Relaxed structures from a DFT study of N on C's site next to a vacancy of C in SiC (F-43m)

They can include metastable forms and reference structures, such as a clean host or a free molecule. Learned potentials proposed many of the starting structures, and made any amorphous part.

A periodic cell (C126NSi128, charge +1), relaxed in DD-r2SCAN (15.3% exact exchange):
255
Lattice="-8.6886 8.6886 8.6886 8.6886 -8.6886 8.6886 8.6886 8.6886 -8.6886" pbc="T T T"
C 7.62 7.601 -7.602
Si 6.527 8.689 -6.521
C 5.439 7.602 -5.438
Si 6.531 6.517 -4.358
Si 4.341 13.027 -4.341
C 7.601 3.256 -3.256
C 5.439 5.438 -3.268
C 9.786 5.43 -3.28
C 7.637 7.605 -3.293
C 5.439 9.766 -3.267
Si 4.341 2.202 -2.174
Si 8.68 2.169 -2.166
Si 10.862 4.339 -2.179
Si 6.521 4.355 -2.177
Si 4.349 6.52 -2.183
Si 8.703 6.517 -2.188
Si 6.536 8.681 -2.192
Si 4.345 10.837 -2.182
C 3.238 1.15 -1.096
C 7.584 1.087 -1.069
C 11.945 1.079 -1.079
C 5.431 3.279 -1.088
C 9.772 3.257 -1.088
C 14.121 3.254 -1.087
C 3.255 5.443 -1.095
C 7.613 5.438 -1.096
C 11.946 5.426 -1.093
C 5.443 7.601 -1.099
C 3.259 9.76 -1.091
C 1.086 11.925 -1.087
C 5.447 11.919 -1.083
C 3.294 14.053 -1.091
Si 0.03 0.002 0.02
Si 8.676 -0.003 0.003
Si 13.037 -0.002 0.005
Si 2.152 2.233 -0.015
Si 6.516 2.202 0.002
Si 10.857 2.169 0
Si 13.031 4.341 -0.001
Si 4.345 4.366 -0.003
Si 8.694 4.353 -0.003
Si 2.164 6.521 -0.007
Si 6.527 6.52 -0.005
Si 4.349 8.675 -0.006
Si 2.17 10.838 -0.005
Si 6.528 10.827 -0.004
Si -0.002 13.005 0.002
Si 4.351 12.962 -0.024
Si 4.221 0.142 0.114
Si 2.302 15.059 0.119
C 11.947 -1.088 1.086
C 5.434 1.145 1.105
C 9.763 1.081 1.087
C 14.125 1.086 1.087
C 1.067 1.156 1.068
C 3.256 3.288 1.087
C 7.606 3.275 1.088
C 11.945 3.255 1.086
C 1.077 5.444 1.086
C 5.437 5.443 1.087
C 9.781 5.432 1.086
C 3.257 7.6 1.087
C 7.613 7.6 1.086
C 1.083 9.763 1.087
C 5.437 9.756 1.087
C 3.273 11.93 1.092
C 1.085 14.061 1.109
Si 2.263 0.15 2.069
Si 6.48 0.003 2.152
Si 10.857 -0.003 2.167
Si -0.009 2.206 2.173
Si 4.356 2.232 2.19
Si 8.678 2.173 2.169
Si 13.034 2.17 2.171
Si 10.86 4.341 2.174
Si 2.167 4.367 2.176
Si 6.527 4.365 2.178
Si -0.011 6.522 2.177
Si 4.349 6.521 2.18
Si 8.7 6.518 2.177
Si 2.166 8.678 2.179
Si 6.527 8.676 2.179
Si -0.012 10.837 2.178
Si 4.348 10.829 2.176
Si -2.165 13.028 2.171
Si 2.153 12.975 2.194
Si 0.027 15.203 2.157
C 5.327 -1.131 3.131
C 1.18 -1.07 3.165
C 9.763 -1.089 3.247
C -1.074 1.092 3.247
C 7.579 1.077 3.246
C 5.429 11.936 3.248
C -1.068 14.12 3.25
C 11.946 1.079 3.251
C 3.273 1.151 3.269
C -3.258 3.258 3.26
C 1.081 3.281 3.263
C 5.441 3.294 3.271
C 9.771 3.253 3.26
C -1.097 5.439 3.267
C 3.256 5.443 3.268
C 7.617 5.439 3.269
C 11.945 5.426 3.265
C 1.071 7.602 3.274
C 5.444 7.599 3.274
C -1.1 9.762 3.269
C 3.259 9.76 3.265
C 7.611 9.764 3.267
C -3.256 11.945 3.262
C 1.075 11.907 3.271
C 3.253 14.05 3.264
Si 13.036 -4.336 4.338
Si 2.191 -2.175 4.315
Si 6.46 -2.186 4.295
Si 10.857 -2.17 4.332
Si 0.045 0.01 4.299
Si 4.32 -0.005 4.305
Si 8.671 -0.005 4.329
Si 13.036 -0.006 4.334
Si -2.167 2.17 4.339
Si 6.511 2.177 4.339
Si 10.856 2.158 4.336
Si -0.007 4.356 4.35
Si 6.524 10.847 4.349
Si 0.002 13.024 4.342
Si 2.171 2.203 4.35
Si 8.694 4.343 4.352
Si 4.348 4.365 4.357
Si -2.187 6.518 4.356
Si 2.165 6.522 4.357
Si 6.539 6.517 4.368
Si -4.35 8.687 4.355
Si -0.022 8.683 4.366
Si 4.35 8.679 4.355
Si 2.167 10.836 4.358
Si -2.177 10.855 4.354
Si 4.342 13.003 4.356
C 11.944 -5.411 5.424
C 5.417 -3.267 5.417
C 9.76 -3.248 5.411
C 3.259 -1.089 5.41
C 7.562 -1.094 5.388
C 11.945 -1.087 5.42
C 1.098 1.092 5.418
C 5.419 1.074 5.403
C 9.764 1.074 5.419
C 11.949 3.236 5.425
C -1.087 3.258 5.432
C 3.258 3.278 5.438
C 7.603 3.254 5.431
C -3.266 5.43 5.447
C 1.071 5.438 5.446
C 5.44 5.439 5.445
C 9.792 5.422 5.449
C 3.257 7.601 5.442
C 1.076 9.761 5.446
C 5.439 9.767 5.437
C 3.257 11.924 5.436
C -5.429 7.6 5.451
C -1.125 7.602 5.47
C 7.641 7.597 5.469
C -3.274 9.774 5.452
Si 8.692 -6.512 6.52
Si 6.511 -4.345 6.513
Si 10.853 -4.324 6.503
Si 4.338 -2.174 6.508
Si 8.664 -2.17 6.494
Si 2.177 -0.001 6.505
Si 6.5 -0.006 6.499
Si 10.853 -0.009 6.505
Si 0.004 2.168 6.51
Si 4.341 2.171 6.506
Si 8.682 2.158 6.511
Si -2.177 4.335 6.513
Si 6.524 4.344 6.522
Si 10.863 4.309 6.51
Si 2.17 4.354 6.525
Si -4.361 6.508 6.537
Si -0.017 6.52 6.533
Si 4.349 6.519 6.528
Si -6.499 8.691 6.547
Si 2.168 8.682 6.528
Si 6.533 8.685 6.531
Si 4.347 10.848 6.525
Si 8.74 6.504 6.57
Si -2.219 8.695 6.569
C 7.622 -7.608 7.611
C 9.76 -5.393 7.589
C 7.587 -3.248 7.593
C 1.096 -1.088 7.593
C 5.42 -1.087 7.593
C 9.759 -1.088 7.587
C -1.073 1.074 7.594
C 3.257 1.086 7.595
C 7.592 1.075 7.592
C 1.082 3.259 7.602
C 5.432 3.252 7.598
C -1.119 5.426 7.625
C 3.259 5.433 7.61
C 7.618 5.423 7.617
C 1.075 7.598 7.615
C 5.439 7.602 7.611
C -7.493 7.579 7.709
C -3.367 7.597 7.723
Si 6.524 -6.515 8.692
Si 8.675 -4.323 8.685
Si 2.176 -2.174 8.685
Si 6.504 -2.168 8.685
Si 0.011 -0.009 8.685
Si 4.339 -0.001 8.685
Si 8.678 -0.007 8.682
Si 2.174 2.171 8.687
Si 6.51 2.16 8.685
Si 0 4.338 8.692
Si 4.348 4.341 8.688
Si -2.19 6.516 8.698
Si 2.172 6.515 8.694
Si 6.528 6.515 8.695
C 7.593 -5.409 9.773
C 5.421 -3.254 9.774
C 3.256 -1.086 9.774
C 7.592 -1.086 9.775
C 1.09 1.083 9.774
C 5.424 1.081 9.775
C -1.09 3.244 9.77
C 7.599 3.238 9.776
C 3.259 3.256 9.775
N -3.229 5.341 9.756
C 1.08 5.425 9.775
C 5.437 5.426 9.774
C -1.117 7.585 9.778
Si -4.486 6.372 10.718
Si 6.507 -4.334 10.862
Si 4.338 -2.173 10.863
Si 2.176 -0.002 10.865
Si 6.505 -0.006 10.864
Si 0.008 2.158 10.867
Si 4.345 2.17 10.863
Si -2.153 4.295 10.868
Si 2.174 4.341 10.861
Si -0.005 6.512 10.855
Si 4.349 6.515 10.856
C 1.083 3.255 11.948
C -1.114 5.423 11.918
C 3.258 5.433 11.94
C 1.096 -1.087 11.956
C 5.42 -1.088 11.956
C 3.258 1.086 11.954
Si 2.178 -2.175 13.044
Si 0.015 -0.006 13.05
Si 2.175 2.172 13.042
Si -0.009 4.34 13.027
C 1.095 1.081 14.138
C -1.089 3.257 14.116

A periodic cell (C126NSi128, net moment 1 μB), relaxed in DD-r2SCAN (15.3% exact exchange):
255
Lattice="-8.6886 8.6886 8.6886 8.6886 -8.6886 8.6886 8.6886 8.6886 -8.6886" pbc="T T T"
Si 6.535 8.673 -6.52
C 9.782 7.565 -5.465
C 7.593 5.424 -5.421
C 5.432 7.605 -5.428
C 7.604 9.77 -5.432
Si 8.692 8.673 -4.363
Si 4.34 4.346 -4.342
Si 8.681 4.342 -4.333
Si 6.511 6.516 -4.339
Si 10.861 6.51 -4.348
Si 4.344 8.697 -4.337
C 3.257 3.26 -3.258
C 7.602 3.261 -3.252
C 11.948 3.258 -3.257
C 5.426 5.432 -3.254
C 9.774 5.432 -3.256
C 3.257 7.606 -3.254
C 7.6 7.605 -3.26
C 5.418 9.791 -3.246
C 3.235 11.995 -3.205
Si 8.701 2.184 -2.169
Si 13.037 2.17 -2.17
Si 2.171 4.341 -2.169
Si 6.514 4.346 -2.168
Si 10.865 4.348 -2.17
Si 4.34 6.517 -2.168
Si 8.686 6.519 -2.171
Si 2.169 8.69 -2.167
Si 6.509 8.697 -2.171
Si 4.324 10.883 -2.152
C 7.628 1.112 -1.085
C 11.95 1.085 -1.083
C 1.087 3.252 -1.084
C 5.431 3.26 -1.085
C 9.784 3.267 -1.083
C 3.254 5.43 -1.082
C 7.601 5.433 -1.085
C 1.084 7.602 -1.083
C 5.426 7.606 -1.085
C 3.249 9.779 -1.077
C 7.585 9.79 -1.085
C 5.377 11.995 -1.063
C 1.049 11.934 -1.045
Si 8.695 0.008 0.002
Si 13.036 -0.001 0.004
Si 2.18 2.159 -0.008
Si 6.524 2.179 0
Si 10.866 2.175 0.003
Si -0.001 4.338 0.002
Si 4.341 4.341 0.001
Si 8.691 4.348 0.001
Si 2.168 6.514 0.004
Si 6.512 6.518 0
Si 4.339 8.69 0.003
Si 2.158 10.849 0.014
Si -0.013 13.026 0.049
Si 0.069 17.306 -0.018
Si 4.301 13.063 0.105
C 7.611 -1.078 1.093
C 11.946 -1.081 1.092
C 1.103 1.056 1.069
C 5.441 1.096 1.089
C 9.78 1.09 1.09
C 14.129 1.078 1.092
C -1.083 3.248 1.091
C 3.256 3.252 1.085
C 7.606 3.263 1.088
C 11.952 3.257 1.089
C 1.081 5.427 1.091
C 5.426 5.43 1.084
C 9.775 5.434 1.087
C 3.255 7.602 1.088
C 7.595 7.608 1.083
C 1.077 9.767 1.095
C 5.418 9.783 1.09
C 3.217 11.935 1.123
C -1.051 16.253 1.078
N 0.964 13.975 1.208
Si 2.19 -0.071 2.103
Si 8.692 -2.168 2.177
Si 13.032 -2.169 2.175
Si 6.518 0.003 2.175
Si 10.862 0.009 2.182
Si 0.009 2.152 2.163
Si 4.343 2.164 2.168
Si 8.69 2.173 2.173
Si 13.038 2.176 2.182
Si -2.176 4.341 2.18
Si 2.17 4.338 2.173
Si 6.511 4.343 2.169
Si 10.863 4.347 2.173
Si -0.007 6.514 2.179
Si 4.342 6.514 2.173
Si 8.683 6.521 2.169
Si 2.17 8.683 2.178
Si 6.511 8.692 2.173
Si -0.01 10.853 2.182
Si 4.333 10.855 2.19
Si 2.123 13.026 2.185
Si 0.007 15.15 2.165
C 3.254 1.05 3.227
C 3.239 14.116 3.235
C 7.611 -3.257 3.267
C 11.945 -3.255 3.259
C 5.432 -1.089 3.26
C 9.777 -1.081 3.265
C 7.604 1.089 3.262
C 11.945 1.102 3.276
C 1.081 3.248 3.255
C -3.27 3.27 3.279
C 5.427 3.255 3.258
C 9.774 3.261 3.258
C -1.1 5.431 3.272
C 3.258 5.427 3.26
C 7.593 5.431 3.25
C 1.086 7.599 3.26
C 5.427 7.602 3.258
C -1.089 9.772 3.261
C 3.254 9.766 3.27
C 1.075 11.935 3.278
C 5.428 11.947 3.259
Si 8.692 -4.345 4.35
Si 6.517 -2.173 4.345
Si 10.861 -2.17 4.349
Si 4.342 -0.007 4.337
Si 8.688 0.004 4.35
Si 2.171 2.151 4.325
Si 6.513 2.171 4.345
Si -0.008 4.341 4.348
Si 4.345 4.34 4.346
Si 8.678 4.342 4.329
Si 2.172 6.513 4.346
Si 6.515 6.516 4.344
Si 0.004 8.688 4.343
Si -2.17 10.869 4.342
Si 6.516 10.86 4.347
Si 4.336 13.032 4.336
Si -2.178 2.177 4.35
Si 10.851 2.193 4.366
Si -4.362 4.372 4.374
Si -2.189 6.53 4.361
Si 4.345 8.683 4.351
Si 2.171 10.855 4.354
C 7.602 -5.433 5.434
C 5.424 -3.26 5.426
C 9.776 -3.259 5.435
C 3.254 -1.09 5.427
C 7.602 -1.087 5.433
C 1.08 1.078 5.42
C 5.426 1.083 5.428
C 9.771 1.094 5.443
C 3.255 3.247 5.42
C -1.107 3.27 5.442
C 7.602 3.258 5.432
C 1.084 5.427 5.429
C 5.435 5.428 5.436
C 9.751 5.44 5.397
C -1.076 7.609 5.426
C 3.258 7.598 5.434
C 7.6 7.599 5.428
C -3.248 9.786 5.42
C 1.088 9.773 5.436
C 5.433 9.771 5.434
C -3.305 5.467 5.477
Si 6.515 -4.348 6.515
Si 4.342 -2.174 6.515
Si 8.688 -2.174 6.519
Si 2.168 -0.001 6.513
Si 6.51 -0.005 6.516
Si -0.01 2.176 6.512
Si 4.342 2.17 6.513
Si 8.671 2.166 6.528
Si 2.171 4.339 6.51
Si 6.524 4.343 6.525
Si -2.202 4.372 6.534
Si 0.001 6.518 6.515
Si 4.345 6.515 6.519
Si 8.7 6.514 6.507
Si -4.36 6.692 6.532
Si -2.131 8.724 6.506
Si 2.174 8.687 6.52
Si 6.524 8.682 6.518
Si -4.339 10.862 6.511
Si 10.756 4.375 6.561
C 5.441 -5.442 7.605
C 3.262 -3.259 7.605
C 7.601 -3.262 7.603
C 1.08 -1.081 7.603
C 5.427 -1.09 7.602
C 3.255 1.085 7.599
C 7.59 1.078 7.606
C 1.083 3.257 7.597
C 5.429 3.258 7.601
C -1.086 5.436 7.605
C 3.256 5.43 7.599
C 7.625 5.428 7.622
C -7.516 7.526 7.552
C 1.087 7.603 7.604
C 5.434 7.599 7.606
C -3.174 7.673 7.597
C 7.634 9.738 7.606
C -5.419 9.769 7.591
Si -6.014 6.346 8.184
Si 6.535 -6.537 8.69
Si 4.351 -4.349 8.69
Si 2.171 -2.17 8.689
Si 6.515 -2.176 8.689
Si -0.009 0.009 8.687
Si 4.341 -0.002 8.687
Si 8.683 -0.005 8.691
Si -2.194 2.193 8.699
Si 2.169 2.175 8.683
Si 6.506 2.166 8.69
Si -0.001 4.347 8.686
Si 4.342 4.348 8.684
Si -2.157 6.535 8.686
Si 2.172 6.519 8.69
Si 6.52 6.51 8.688
Si -4.311 8.693 8.676
C -5.38 7.525 9.688
C 5.432 -3.262 9.776
C 3.256 -1.085 9.774
C 7.601 -1.09 9.774
C 1.082 1.09 9.769
C 5.425 1.084 9.773
C 7.583 3.246 9.786
C -1.086 3.261 9.775
C 3.255 3.267 9.765
C -3.225 5.44 9.798
C 1.085 5.434 9.774
C 5.428 5.432 9.775
Si 4.341 2.184 10.848
Si -4.335 6.514 10.849
Si 4.345 -2.171 10.859
Si 2.17 0.008 10.855
Si 6.518 0 10.856
Si -0.001 2.173 10.859
Si -2.157 4.342 10.871
Si 2.171 4.348 10.858
Si 6.504 4.342 10.868
C 3.256 -3.253 11.946
C 1.079 -1.078 11.938
C 5.435 -1.08 11.937
C -1.09 1.089 11.945
C 3.257 1.112 11.922
C 1.084 3.263 11.943
C 5.424 3.261 11.948
Si 2.175 -2.154 13.018
Si -0.003 0.003 13.031
Si 4.354 0.035 12.991
Si 2.172 2.179 13.025
C 3.264 -1.015 14.034
C 1.083 1.096 14.108
Si 2.184 0.004 15.172
Si 0.004 2.164 15.206

A periodic cell (C126NSi128, charge -1), relaxed in DD-r2SCAN (15.3% exact exchange):
255
Lattice="-8.6886 8.6886 8.6886 8.6886 -8.6886 8.6886 8.6886 8.6886 -8.6886" pbc="T T T"
C 7.613 7.614 -7.591
Si 8.702 6.523 -6.494
Si 6.522 8.691 -6.514
C 7.595 5.431 -5.419
C 11.935 5.37 -5.36
C 5.43 7.603 -5.431
C 9.716 7.609 -5.351
Si 13.029 4.321 -4.317
Si 6.514 6.517 -4.339
Si 10.847 6.509 -4.331
Si 8.662 8.694 -4.31
Si 6.512 10.861 -4.344
C 7.599 3.255 -3.256
C 5.426 5.432 -3.257
C 5.428 9.768 -3.26
C 11.945 3.235 -3.236
C 9.765 5.421 -3.244
C 7.58 7.602 -3.234
Si 4.341 2.199 -2.195
Si 13.033 2.16 -2.162
Si 6.514 4.344 -2.171
Si 10.856 4.335 -2.167
Si 4.34 6.516 -2.171
Si 8.681 6.513 -2.166
Si 6.506 8.685 -2.162
Si 4.347 10.85 -2.179
Si 2.231 13.045 -2.159
C 11.946 1.077 -1.078
C 3.247 1.156 -1.147
C 9.767 3.249 -1.081
C 5.427 3.263 -1.091
C 14.114 3.26 -1.084
C 3.254 5.431 -1.087
C 7.597 5.428 -1.08
C 11.943 5.429 -1.085
C 5.422 7.6 -1.078
C 9.774 7.601 -1.084
C 3.256 9.772 -1.087
C 7.604 9.768 -1.084
C 5.442 11.925 -1.097
C 1.125 11.983 -1.077
Si 0.014 0.022 0.007
Si 6.482 2.144 -0.008
Si 2.158 2.185 -0.007
Si 10.856 2.166 0.003
Si 4.341 4.343 0
Si 8.676 4.333 0.003
Si 13.029 4.345 0
Si 2.169 6.516 -0.002
Si 6.513 6.514 0.005
Si 10.858 6.514 0
Si 4.34 8.688 0.003
Si 8.69 8.685 0.002
Si 2.179 10.869 0.002
Si 6.522 10.851 -0.001
Si 0.082 13.113 0.031
C 5.369 1.034 1.054
C 9.767 1.081 1.087
C 14.119 1.085 1.086
C 1.027 1.165 1.093
C 7.583 3.241 1.084
C 3.252 3.261 1.083
C 11.943 3.256 1.086
C 1.085 5.432 1.084
C 5.43 5.428 1.092
C 9.769 5.424 1.086
C 3.258 7.601 1.089
C 7.603 7.6 1.09
C 1.09 9.778 1.083
C 5.429 9.773 1.087
C -1.051 11.975 1.082
C 3.26 11.969 1.07
C 1.163 14.201 1.14
Si 6.469 -0.025 2.147
Si 2.037 -0.012 2.161
Si 10.857 -0.004 2.168
Si 4.319 2.141 2.151
Si -0.026 2.207 2.178
Si 8.673 2.164 2.172
Si 13.032 2.168 2.169
Si 2.172 4.344 2.172
Si 6.513 4.334 2.178
Si 10.856 4.341 2.173
Si 0.002 6.518 2.169
Si 4.349 6.515 2.179
Si 8.69 6.513 2.177
Si -2.171 8.692 2.171
Si 2.174 8.691 2.17
Si 6.517 8.688 2.176
Si 0.006 10.868 2.172
Si 4.344 10.871 2.166
Si -2.159 13.039 2.171
Si 2.167 13.048 2.187
C 11.946 -3.251 3.249
C 5.369 -1.118 3.207
C 3.228 1.055 3.227
C 7.577 1.071 3.244
C 5.418 3.241 3.249
C 9.767 -1.086 3.254
C -1.094 1.095 3.268
C 11.944 1.081 3.254
C 1.081 3.269 3.263
C 9.769 3.255 3.261
C 14.117 3.256 3.252
C -1.084 5.432 3.252
C 3.261 5.43 3.261
C 7.611 5.425 3.27
C 11.945 5.429 3.256
C 1.09 7.603 3.254
C 5.44 7.599 3.269
C -1.084 9.776 3.254
C 3.26 9.778 3.255
C 7.605 9.77 3.26
C -3.254 11.95 3.253
C 1.086 11.936 3.266
C 5.431 11.941 3.261
Si 13.033 -4.334 4.333
Si 6.482 -2.18 4.316
Si 10.856 -2.17 4.338
Si 4.319 -0.021 4.313
Si 8.673 0 4.336
Si 13.032 -0.004 4.341
Si 2.162 2.159 4.331
Si 6.51 2.167 4.339
Si 10.859 2.167 4.34
Si 0 4.348 4.345
Si 4.349 4.338 4.343
Si 13.036 4.337 4.334
Si -2.167 6.515 4.335
Si 2.175 6.517 4.344
Si 0.003 8.688 4.339
Si 4.348 8.69 4.345
Si -2.172 10.86 4.341
Si 2.171 10.857 4.35
Si 6.516 10.857 4.344
Si -0.003 13.029 4.346
Si 8.705 4.351 4.367
Si 6.538 6.517 4.365
Si -4.345 8.682 4.355
C 7.599 -5.428 5.427
C 11.945 -5.408 5.407
C 5.427 -3.263 5.436
C 9.767 -3.253 5.422
C 3.252 -1.09 5.434
C 7.583 -1.089 5.413
C 11.943 -1.086 5.428
C 1.081 1.091 5.441
C 5.418 1.076 5.414
C 9.769 1.088 5.428
C 3.257 3.25 5.422
C 11.952 3.247 5.42
C -1.083 3.255 5.428
C 7.607 3.261 5.433
C -3.246 5.42 5.408
C 1.088 5.432 5.431
C 5.44 5.427 5.436
C -1.078 7.6 5.416
C 3.261 7.602 5.431
C -3.258 9.777 5.425
C 1.084 9.769 5.434
C 5.434 9.769 5.434
C 9.814 5.439 5.467
C -5.428 7.586 5.452
C 7.637 7.598 5.459
Si 6.514 -4.344 6.517
Si 10.856 -4.339 6.507
Si 4.341 -2.172 6.515
Si 8.676 -2.17 6.505
Si 2.172 0 6.517
Si 6.513 0.006 6.507
Si 10.856 0.001 6.513
Si 0 2.173 6.521
Si 4.349 2.17 6.51
Si 8.705 2.194 6.523
Si -2.168 4.336 6.508
Si 2.174 4.34 6.512
Si 6.541 4.358 6.53
Si -4.335 6.474 6.509
Si -0.001 6.515 6.513
Si 4.352 6.515 6.518
Si -6.521 8.703 6.532
Si -2.173 8.676 6.502
Si 2.171 8.685 6.519
Si 6.529 8.688 6.523
Si -0.008 10.854 6.518
Si 8.771 6.547 6.597
N -5.273 5.301 7.474
C 7.595 -7.591 7.603
C 9.765 -5.416 7.593
C 7.597 -3.252 7.6
C 5.43 -1.081 7.601
C 9.769 -1.086 7.597
C 3.261 1.089 7.602
C 7.611 1.097 7.598
C 1.088 3.258 7.604
C 5.44 3.263 7.6
C -1.085 5.423 7.595
C 3.26 5.427 7.6
C 7.636 5.448 7.62
C -3.245 7.571 7.559
C 1.083 7.599 7.603
C 5.438 7.6 7.606
C -1.097 9.763 7.599
C -7.525 7.656 7.684
Si -4.335 4.337 8.646
Si -4.448 8.635 8.571
Si 6.514 -6.511 8.689
Si 8.681 -4.338 8.686
Si 6.513 -2.167 8.686
Si 4.349 0.006 8.688
Si 8.69 0.005 8.685
Si 2.175 2.172 8.689
Si 6.538 2.193 8.69
Si -0.001 4.341 8.687
Si 4.352 4.346 8.688
Si -2.181 6.506 8.678
Si 2.171 6.514 8.686
Si 6.537 6.526 8.698
Si -0.011 8.682 8.688
Si 4.348 8.683 8.69
Si -6.178 7.073 9.245
C -3.245 5.387 9.744
C 7.58 -5.407 9.774
C 5.422 -3.25 9.773
C 3.258 -1.083 9.773
C 7.603 -1.083 9.772
C 1.09 1.082 9.776
C 5.44 1.096 9.772
C -1.078 3.244 9.773
C 3.261 3.259 9.775
C 1.083 5.43 9.772
C 5.438 5.433 9.773
C -1.099 7.594 9.766
C 3.257 7.6 9.772
Si -2.173 4.33 10.848
Si -4.448 6.399 10.807
Si 6.506 -4.334 10.857
Si 4.34 -2.169 10.86
Si 2.174 -0.002 10.863
Si 0.003 2.166 10.861
Si 4.348 2.173 10.862
Si 2.171 4.347 10.857
Si -0.011 6.515 10.855
Si 4.348 6.518 10.856
C 5.429 -1.085 11.945
C 1.084 3.261 11.941
C -1.097 5.427 11.936
C 1.09 -1.09 11.95
C 3.26 1.082 11.95
Si 2.179 -2.17 13.041
Si 0.006 0 13.041
Si 2.171 2.177 13.03
Si -0.008 4.346 13.026
C 1.086 1.094 14.109
Si -0.003 2.173 15.202
